Relaxed structures: FrRuF6

In FrRuF6, every Ru atom was replaced by Fe or Os. Each began in the structure of FrRuF6, and the atoms and the lattice relaxed within its symmetry.

FrRuF6 (R-3m), spin-polarized, relaxed in MS0 (VASP):
{"group": "R-3m", "cell": {"a": 8.088, "c": 8.181}, "sites": [["F", "18h", 0.1086, 0.2173, 0.6346], ["Fr", "3a", 0, 0, 0], ["Ru", "3b", 0, 0, 0.5]]}

FrRuF6 (R-3m), spin-polarized, relaxed in r2SCAN+rVV10 (our DFT code):
{"group": "R-3m", "cell": {"a": 7.991, "c": 7.995}, "sites": [["F", "18h", 0.1093, 0.2186, 0.6369], ["Fr", "3a", 0, 0, 0], ["Ru", "3b", 0, 0, 0.5]]}

FrRuF6 (R-3m), spin-polarized, relaxed in HSE03 (our DFT code):
{"group": "R-3m", "cell": {"a": 8.239, "c": 8.36}, "sites": [["F", "18h", 0.1055, 0.211, 0.6299], ["Fr", "3a", 0, 0, 0], ["Ru", "3b", 0, 0, 0.5]]}

FrFeF6 (R-3m), spin-polarized, relaxed in r2SCAN+rVV10 (our DFT code):
{"group": "R-3m", "cell": {"a": 7.8, "c": 7.831}, "sites": [["F", "18h", 0.1054, 0.2108, 0.6299], ["Fe", "3b", 0, 0, 0.5], ["Fr", "3a", 0, 0, 0]]}

FrFeF6 (R-3m), spin-polarized, relaxed in HSE03 (our DFT code):
{"group": "R-3m", "cell": {"a": 8.061, "c": 8.192}, "sites": [["F", "18h", 0.1016, 0.2033, 0.6238], ["Fe", "3b", 0, 0, 0.5], ["Fr", "3a", 0, 0, 0]]}

FrOsF6 (R-3m), spin-polarized, relaxed in MS0 (VASP):
{"group": "R-3m", "cell": {"a": 8.122, "c": 8.219}, "sites": [["F", "18h", 0.1092, 0.2185, 0.636], ["Fr", "3a", 0, 0, 0], ["Os", "3b", 0, 0, 0.5]]}

FrOsF6 (R-3m), spin-polarized, relaxed in r2SCAN+rVV10 (our DFT code):
{"group": "R-3m", "cell": {"a": 8.031, "c": 8.032}, "sites": [["F", "18h", 0.1098, 0.2196, 0.6382], ["Fr", "3a", 0, 0, 0], ["Os", "3b", 0, 0, 0.5]]}

FrOsF6 (R-3m), spin-polarized, relaxed in HSE03 (our DFT code):
{"group": "R-3m", "cell": {"a": 8.271, "c": 8.421}, "sites": [["F", "18h", 0.1063, 0.2126, 0.6311], ["Fr", "3a", 0, 0, 0], ["Os", "3b", 0, 0, 0.5]]}

FrFeF6 (R-3m), held on the lattice of FrRuF6, spin-polarized, relaxed in HSE06 (our DFT code) (doubtful: two programs disagree under PBEsol):
{"group": "R-3m", "cell": {"a": 8.258, "c": 8.346}, "sites": [["F", "18h", 0.0992, 0.1985, 0.6215], ["Fe", "3b", 0, 0, 0.5], ["Fr", "3a", 0, 0, 0]]}

FrFeF6 (R-3m), held on the lattice of FrRuF6, spin-polarized, relaxed in PBEsol (our DFT code) (doubtful: two programs disagree under PBEsol):
{"group": "R-3m", "cell": {"a": 8.145, "c": 8.111}, "sites": [["F", "18h", 0.1012, 0.2025, 0.626], ["Fe", "3b", 0, 0, 0.5], ["Fr", "3a", 0, 0, 0]]}

FrFeF6 (R-3m), held on the lattice of FrRuF6, spin-polarized, relaxed in r2SCAN (our DFT code) (doubtful: two programs disagree under PBEsol):
{"group": "R-3m", "cell": {"a": 8.117, "c": 8.145}, "sites": [["F", "18h", 0.1015, 0.203, 0.6251], ["Fe", "3b", 0, 0, 0.5], ["Fr", "3a", 0, 0, 0]]}

FrFeF6 (R-3m), held on the lattice of FrRuF6, spin-polarized, relaxed in r2SCAN+rVV10 (our DFT code):
{"group": "R-3m", "cell": {"a": 7.994, "c": 7.991}, "sites": [["F", "18h", 0.103, 0.206, 0.6274], ["Fe", "3b", 0, 0, 0.5], ["Fr", "3a", 0, 0, 0]]}

FrFeF6 (R-3m), held on the lattice of FrRuF6, spin-polarized, relaxed in HSE03 (our DFT code):
{"group": "R-3m", "cell": {"a": 8.25, "c": 8.352}, "sites": [["F", "18h", 0.0994, 0.1987, 0.6215], ["Fe", "3b", 0, 0, 0.5], ["Fr", "3a", 0, 0, 0]]}
